Relaxed crystal structures

Rb2EuCuCl6 (I4/mmm), relaxed in r2SCAN+rVV10:
{"group": "I4/mmm", "cell": {"a": 7.185, "c": 10.702}, "sites": [["Rb", "4d", 0, 0.5, 0.25], ["Eu", "2a", 0, 0, 0], ["Cu", "2b", 0, 0, 0.5], ["Cl", "4e", 0, 0, 0.2537], ["Cl", "8h", 0.2663, 0.2663, 0]]}

RbSrCl3 (Pnma), relaxed in r2SCAN+rVV10:
{"group": "Pnma", "cell": {"a": 7.979, "b": 10.876, "c": 7.517}, "sites": [["Rb", "4c", 0.0732, 0.25, 0.9748], ["Sr", "4b", 0, 0, 0.5], ["Cl", "4c", 0.4643, 0.25, 0.1091], ["Cl", "8d", 0.3019, 0.0558, 0.6919]]}

RbK3Cl4 (Pm-3m), relaxed in r2SCAN+rVV10:
{"group": "Pm-3m", "cell": {"a": 6.326}, "sites": [["Rb", "1a", 0, 0, 0], ["K", "3c", 0, 0.5, 0.5], ["Cl", "1b", 0.5, 0.5, 0.5], ["Cl", "3d", 0.5, 0, 0]]}

RbK3Cl4 (I4/m), relaxed in r2SCAN+rVV10:
{"group": "I4/m", "cell": {"a": 18.42, "c": 6.292}, "sites": [["Rb", "8h", 0.0932, 0.849, 0], ["Cl", "8h", 0.0931, 0.849, 0.5], ["Cl", "8h", 0.2398, 0.9435, 0], ["K", "8h", 0.2336, 0.9453, 0.5], ["Cl", "8h", 0.1804, 0.7, 0], ["K", "8h", 0.1773, 0.7039, 0.5], ["K", "8h", 0.3849, 0.0315, 0], ["Cl", "8h", 0.3828, 0.031, 0.5]]}

RbNaCaCl4 (P4122), relaxed in r2SCAN+rVV10:
{"group": "P4_122", "cell": {"a": 9.363, "c": 9.249}, "sites": [["Na", "4a", 0, 0.2453, 0], ["Ca", "4b", 0.5, 0.2494, 0], ["Rb", "4c", 0.2438, 0.2438, 0.375], ["Cl", "8d", 0.9262, 0.2675, 0.2829], ["Cl", "8d", 0.5643, 0.2693, 0.2849]]}

Na2CaCl4 (P4122), no spin, relaxed in r2SCAN+rVV10:
{"group": "P4_122", "cell": {"a": 8.103, "c": 11.407}, "sites": [["Na", "4a", 0, 0.2395, 0], ["Ca", "4b", 0.5, 0.2403, 0], ["Na", "4c", 0.2503, 0.2503, 0.375], ["Cl", "8d", 0.9839, 0.2558, 0.2422], ["Cl", "8d", 0.5209, 0.2568, 0.2401]]}

Cs3Rb3Sc2Cl12 (Ia-3d), relaxed in r2SCAN+rVV10:
{"group": "Ia-3d", "cell": {"a": 18.075}, "sites": [["Cs", "24c", 0.125, 0, 0.25], ["Sc", "16a", 0, 0, 0], ["Rb", "24d", 0.375, 0, 0.25], ["Cl", "96h", 0.9664, 0.0597, 0.1202]]}

RbK4Cl5 (I4/m), relaxed in r2SCAN+rVV10:
{"group": "I4/m", "cell": {"a": 29.915, "c": 6.262}, "sites": [["Rb", "8h", 0.1359, 0.9326, 0], ["Cl", "8h", 0.1377, 0.9318, 0.5], ["Rb", "8h", 0.0692, 0.7951, 0], ["Cl", "8h", 0.0693, 0.7945, 0.5], ["K", "8h", 0.1672, 0.8328, 0.5], ["Cl", "8h", 0.1701, 0.8317, 0], ["K", "8h", 0.2344, 0.9683, 0.5], ["Cl", "8h", 0.2368, 0.9666, 0], ["K", "8h", 0.2684, 0.867, 0], ["Cl", "8h", 0.2669, 0.868, 0.5], ["K", "8h", 0.1021, 0.6965, 0.5], ["Cl", "8h", 0.1029, 0.6947, 0], ["K", "8h", 0.2015, 0.7314, 0], ["Cl", "8h", 0.2003, 0.7328, 0.5], ["K", "8h", 0.3354, 0.0023, 0], ["Cl", "8h", 0.3342, 0.0025, 0.5], ["K", "8h", 0.3655, 0.9035, 0.5], ["Cl", "8h", 0.3664, 0.9029, 0], ["K", "8h", 0.4343, 0.034, 0.5], ["Cl", "8h", 0.4346, 0.0342, 0]]}

RbK4Cl5 (Pmmm), relaxed in r2SCAN+rVV10:
{"group": "Pmmm", "cell": {"a": 6.266, "b": 6.27, "c": 44.14}, "sites": [["Rb", "1a", 0, 0, 0], ["Cl", "1e", 0, 0.5, 0], ["Cl", "2q", 0, 0, 0.0727], ["Rb", "2r", 0, 0.5, 0.0716], ["K", "2q", 0, 0, 0.1438], ["Cl", "2r", 0, 0.5, 0.1449], ["Cl", "2s", 0.5, 0, 0.1481], ["Rb", "2t", 0.5, 0.5, 0.1475], ["Cl", "2q", 0, 0, 0.2162], ["K", "2r", 0, 0.5, 0.2173], ["K", "2s", 0.5, 0, 0.218], ["Cl", "2t", 0.5, 0.5, 0.2194], ["K", "2q", 0, 0, 0.2875], ["Cl", "2r", 0, 0.5, 0.288], ["Cl", "2s", 0.5, 0, 0.2885], ["K", "2t", 0.5, 0.5, 0.2892], ["Cl", "2q", 0, 0, 0.3585], ["K", "2r", 0, 0.5, 0.3588], ["K", "2s", 0.5, 0, 0.359], ["Cl", "2t", 0.5, 0.5, 0.3593], ["K", "2q", 0, 0, 0.4293], ["Cl", "2r", 0, 0.5, 0.4294], ["Cl", "2s", 0.5, 0, 0.4295], ["K", "2t", 0.5, 0.5, 0.4296], ["Cl", "1c", 0, 0, 0.5], ["K", "1g", 0, 0.5, 0.5], ["K", "1d", 0.5, 0, 0.5], ["Cl", "1h", 0.5, 0.5, 0.5]]}

Cs2RbCaCl5 (P4/mmm), relaxed in r2SCAN+rVV10:
{"group": "P4/mmm", "cell": {"a": 5.239, "c": 11.85}, "sites": [["Rb", "1a", 0, 0, 0], ["Ca", "1b", 0, 0, 0.5], ["Cs", "2h", 0.5, 0.5, 0.2878], ["Cl", "1c", 0.5, 0.5, 0], ["Cl", "2e", 0, 0.5, 0.5], ["Cl", "2g", 0, 0, 0.2693]]}

Cs2RbYbCl5 (P4/mmm), relaxed in r2SCAN+rVV10:
{"group": "P4/mmm", "cell": {"a": 5.241, "c": 11.833}, "sites": [["Rb", "1a", 0, 0, 0], ["Yb", "1b", 0, 0, 0.5], ["Cs", "2h", 0.5, 0.5, 0.2884], ["Cl", "1c", 0.5, 0.5, 0], ["Cl", "2e", 0, 0.5, 0.5], ["Cl", "2g", 0, 0, 0.2695]]}

Cs3Rb2Ca2Cl9 (I4/mmm), relaxed in r2SCAN+rVV10:
{"group": "I4/mmm", "cell": {"a": 5.255, "c": 40.801}, "sites": [["Cs", "2b", 0, 0, 0.5], ["Cs", "4e", 0, 0, 0.3734], ["Rb", "4e", 0, 0, 0.2116], ["Ca", "4e", 0, 0, 0.0669], ["Cl", "2a", 0, 0, 0], ["Cl", "8g", 0, 0.5, 0.065], ["Cl", "4e", 0, 0, 0.1333], ["Cl", "4e", 0, 0, 0.2896]]}

Cs5Rb3Eu4Cl16 (Pmc21), relaxed in r2SCAN+rVV10:
{"group": "Pmc2_1", "cell": {"a": 35.468, "b": 7.681, "c": 7.583}, "sites": [["Rb", "2a", 0, 0.2114, 0.5], ["Cl", "2a", 0, 0.2094, -0.0611], ["Rb", "4c", 0.0873, 0.2883, -0.001], ["Cl", "4c", 0.0871, 0.291, 0.4377], ["Cl", "4c", 0.1772, 0.2394, -0.0324], ["Cs", "4c", 0.1818, 0.2427, 0.4758], ["Eu", "4c", 0.2578, 0.251, -0.0306], ["Cl", "4c", 0.2613, 0.9401, 0.1581], ["Cl", "4c", 0.2578, 0.4358, 0.2852], ["Cl", "4c", 0.3388, 0.2603, -0.0316], ["Cs", "4c", 0.3394, 0.2475, 0.4596], ["Eu", "4c", 0.4194, 0.2508, -0.0311], ["Cl", "4c", 0.4181, 0.936, 0.1533], ["Cl", "4c", 0.421, 0.4334, 0.287], ["Cl", "2b", 0.5, 0.2421, -0.0313], ["Cs", "2b", 0.5, 0.2475, 0.4761]]}

Cs5Rb3Ca4Cl16 (Pmc21), relaxed in r2SCAN+rVV10:
{"group": "Pmc2_1", "cell": {"a": 34.28, "b": 7.509, "c": 7.463}, "sites": [["Rb", "2a", 0, 0.221, 0.526], ["Cl", "2a", 0, 0.2197, 0.982], ["Rb", "4c", 0.0912, 0.2797, 0.0278], ["Cl", "4c", 0.0922, 0.2793, 0.484], ["Cl", "4c", 0.1838, 0.2463, 1.0014], ["Cs", "4c", 0.192, 0.2488, 0.5031], ["Ca", "4c", 0.2626, 0.2499, 0.0024], ["Cl", "4c", 0.2652, 1.0016, 0.254], ["Cl", "4c", 0.2643, 0.5012, 0.2512], ["Cl", "4c", 0.342, 0.2521, 0.0025], ["Cs", "4c", 0.342, 0.2501, 0.5023], ["Ca", "4c", 0.4209, 0.25, 0.0028], ["Cl", "4c", 0.4207, 0.9718, 0.2243], ["Cl", "4c", 0.4212, 0.4718, 0.2813], ["Cl", "2b", 0.5, 0.2483, 0.0029], ["Cs", "2b", 0.5, 0.2501, 0.5037]]}

Cs5Rb3Sn4Cl16 (Pmc21), relaxed in r2SCAN+rVV10:
{"group": "Pmc2_1", "cell": {"a": 33.148, "b": 8.819, "c": 7.007}, "sites": [["Rb", "2a", 0, 0.1814, 0.534], ["Cl", "2a", 0, 0.1804, 1.0339], ["Rb", "4c", 0.088, 0.3206, 0.0341], ["Cl", "4c", 0.0894, 0.3189, 0.5336], ["Cl", "4c", 0.1763, 0.1767, 1.0346], ["Cs", "4c", 0.1887, 0.2127, 0.5347], ["Sn", "4c", 0.2563, 0.25, -0.0014], ["Cl", "4c", 0.2705, 1.0537, 0.2562], ["Cl", "4c", 0.2456, 0.4506, 0.2527], ["Cl", "4c", 0.339, 0.3355, 1.0268], ["Cs", "4c", 0.3395, 0.2674, 0.527], ["Sn", "4c", 0.419, 0.2486, 0.0121], ["Cl", "4c", 0.4021, 1.0392, 0.2461], ["Cl", "4c", 0.43, 0.4302, 0.2896], ["Cl", "2b", 0.5, 0.1569, 1.0611], ["Cs", "2b", 0.5, 0.2327, 0.5576]]}

Cs5Rb3Ca4Cl16 (Pmc21), no spin, relaxed in r2SCAN+rVV10:
{"group": "Pmc2_1", "cell": {"a": 34.276, "b": 7.511, "c": 7.463}, "sites": [["Rb", "2a", 0, 0.2208, 0.534], ["Cl", "2a", 0, 0.2194, 0.9898], ["Rb", "4c", 0.0912, 0.2799, 0.0357], ["Cl", "4c", 0.0922, 0.2795, 0.492], ["Cl", "4c", 0.1838, 0.2466, 1.0087], ["Cs", "4c", 0.192, 0.2489, 0.5105], ["Ca", "4c", 0.2626, 0.2499, 0.0098], ["Cl", "4c", 0.2652, 0.9991, 0.2588], ["Cl", "4c", 0.2644, 0.4987, 0.2611], ["Cl", "4c", 0.342, 0.2517, 1.0096], ["Cs", "4c", 0.3421, 0.25, 0.5098], ["Ca", "4c", 0.421, 0.25, 0.0093], ["Cl", "4c", 0.4208, 1.0277, 0.2874], ["Cl", "4c", 0.4212, 0.5277, 0.2313], ["Cl", "2b", 0.5, 0.2489, 1.0093], ["Cs", "2b", 0.5, 0.2501, 0.5087]]}

Cs5Rb3Ca4Cl16 (P4mm), relaxed in r2SCAN+rVV10:
{"group": "P4mm", "cell": {"a": 7.511, "c": 16.871}, "sites": [["Ca", "1a", 0, 0, 0.0033], ["Ca", "1b", 0.5, 0.5, 0], ["Ca", "2c", 0.5, 0, 0.4923], ["Cl", "4d", 0.2499, 0.2499, 0.0031], ["Cl", "4d", 0.2473, 0.2473, 0.4929], ["Cl", "1a", 0, 0, 0.1636], ["Cl", "1b", 0.5, 0.5, 0.1584], ["Cl", "1a", 0, 0, 0.8417], ["Cl", "1b", 0.5, 0.5, 0.8392], ["Cl", "2c", 0.5, 0, 0.3317], ["Cl", "2c", 0.5, 0, 0.6539], ["Rb", "2c", 0.5, 0, 0.14], ["Rb", "1a", 0, 0, 0.3546], ["Cs", "1b", 0.5, 0.5, 0.3523], ["Cs", "1a", 0, 0, 0.6398], ["Cs", "1b", 0.5, 0.5, 0.6378], ["Cs", "2c", 0.5, 0, 0.8559]]}

Cs5Rb3Ca4Cl16 (Pmc21), relaxed in r2SCAN+rVV10:
{"group": "Pmc2_1", "cell": {"a": 35.452, "b": 7.295, "c": 7.334}, "sites": [["Cs", "2a", 0, 0.2509, 0.5], ["Cl", "2a", 0, 0.249, -0.0001], ["Cs", "4c", 0.0962, 0.2485, 0.0001], ["Cl", "4c", 0.0966, 0.2519, 0.4996], ["Cl", "4c", 0.1925, 0.2395, -0.0064], ["Cs", "4c", 0.1943, 0.2526, 0.5028], ["Ca", "4c", 0.2701, 0.2498, -0.0121], ["Cl", "4c", 0.2754, 0.9418, 0.1802], ["Cl", "4c", 0.2688, 0.4435, 0.2939], ["Cl", "4c", 0.347, 0.2784, -0.0066], ["Rb", "4c", 0.3474, 0.2487, 0.4619], ["Ca", "4c", 0.4235, 0.2494, -0.0092], ["Cl", "4c", 0.4185, 0.9354, 0.1769], ["Cl", "4c", 0.4288, 0.4364, 0.3039], ["Cl", "2b", 0.5, 0.2146, -0.0134], ["Rb", "2b", 0.5, 0.2541, 0.5234]]}

Cs3Rb2Ca2Cl9 (Cmc21), no spin, relaxed in r2SCAN+rVV10:
{"group": "Cmc2_1", "cell": {"a": 40.632, "b": 7.497, "c": 7.433}, "sites": [["Cl", "4a", 0, 0.253, 0], ["Cs", "4a", 0, 0.2503, 0.5001], ["Ca", "8b", 0.067, 0.2499, 0.0001], ["Cl", "8b", 0.0647, 1.0003, 0.2504], ["Cl", "8b", 0.0656, 0.5, 0.2501], ["Cl", "8b", 0.1336, 0.2462, -0.0008], ["Cs", "8b", 0.1267, 0.2488, 0.5006], ["Rb", "8b", 0.2119, 0.2783, 0.0215], ["Cl", "8b", 0.2106, 0.2781, 0.4833]]}

Cs2RbCaCl5 (Pmc21), no spin, relaxed in r2SCAN+rVV10:
{"group": "Pmc2_1", "cell": {"a": 11.771, "b": 15.091, "c": 7.368}, "sites": [["Rb", "2a", 0, 0.1124, 0.0008], ["Cl", "2a", 0, 0.1124, 0.4905], ["Rb", "2a", 0, 0.3293, 0.516], ["Cl", "2a", 0, 0.3299, 0.9744], ["Ca", "2b", 0.5, 0.1253, -0.0044], ["Ca", "2b", 0.5, 0.3753, 0.4956], ["Cl", "4c", 0.2699, 0.1231, -0.0045], ["Cl", "4c", 0.2668, 0.3743, 0.4949], ["Cs", "4c", 0.2909, 0.1231, 0.4958], ["Cs", "4c", 0.2844, 0.3736, -0.004], ["Cl", "2b", 0.5, 0, 0.2457], ["Cl", "2b", 0.5, 0.2502, 0.2457], ["Cl", "2b", 0.5, 0.2503, 0.7457], ["Cl", "2b", 0.5, 0.5002, 0.2461]]}

Cs2RbCaCl5 (Pmc21), relaxed in r2SCAN+rVV10:
{"group": "Pmc2_1", "cell": {"a": 11.77, "b": 15.092, "c": 7.367}, "sites": [["Rb", "2a", 0, 0.1124, 0.0008], ["Cl", "2a", 0, 0.1124, 0.4908], ["Rb", "2a", 0, 0.3294, 0.5159], ["Cl", "2a", 0, 0.3298, 0.9747], ["Ca", "2b", 0.5, 0.1253, -0.0043], ["Ca", "2b", 0.5, 0.3753, 0.4957], ["Cl", "4c", 0.2699, 0.1231, -0.0044], ["Cl", "4c", 0.2668, 0.3743, 0.495], ["Cs", "4c", 0.2909, 0.1232, 0.4959], ["Cs", "4c", 0.2844, 0.3736, -0.0039], ["Cl", "2b", 0.5, 0, 0.2458], ["Cl", "2b", 0.5, 0.2502, 0.2458], ["Cl", "2b", 0.5, 0.2503, 0.7458], ["Cl", "2b", 0.5, 0.5002, 0.2462]]}

Cs2RbCaCl5 (I4/mcm), relaxed in r2SCAN+rVV10:
{"group": "I4/mcm", "cell": {"a": 8.811, "c": 16.105}, "sites": [["Rb", "4a", 0, 0, 0.25], ["Ca", "4b", 0, 0.5, 0.25], ["Cs", "8h", 0.6535, 0.1535, 0], ["Cl", "4c", 0, 0, 0], ["Cl", "16l", 0.1636, 0.6636, 0.1526]]}

Cs2RbCaCl5 (Pmc21), relaxed in r2SCAN+rVV10:
{"group": "Pmc2_1", "cell": {"a": 11.77, "b": 22.519, "c": 7.38}, "sites": [["Rb", "2a", 0, 0.0777, 0.005], ["Cl", "2a", 0, 0.0773, 0.495], ["Rb", "2a", 0, 0.232, 0.5031], ["Cl", "2a", 0, 0.2316, 0.9968], ["Rb", "2a", 0, 0.3777, 0.0221], ["Cl", "2a", 0, 0.3779, 0.4761], ["Ca", "2b", 0.5, 0.083, 0], ["Ca", "2b", 0.5, 0.2497, 0.5], ["Ca", "2b", 0.5, 0.4167, 0], ["Cl", "4c", 0.2693, 0.0827, -0.0002], ["Cl", "4c", 0.2695, 0.2473, 0.5001], ["Cl", "4c", 0.2656, 0.4152, -0.0006], ["Cs", "4c", 0.2893, 0.0826, 0.5002], ["Cs", "4c", 0.2902, 0.2473, 0.0001], ["Cs", "4c", 0.2824, 0.4148, 0.5003], ["Cl", "2b", 0.5, 0, 0.2501], ["Cl", "2b", 0.5, 0.1661, 0.2502], ["Cl", "2b", 0.5, 0.1661, 0.75], ["Cl", "2b", 0.5, 0.3331, 0.2501], ["Cl", "2b", 0.5, 0.3331, 0.75], ["Cl", "2b", 0.5, 0.4998, 0.2505]]}
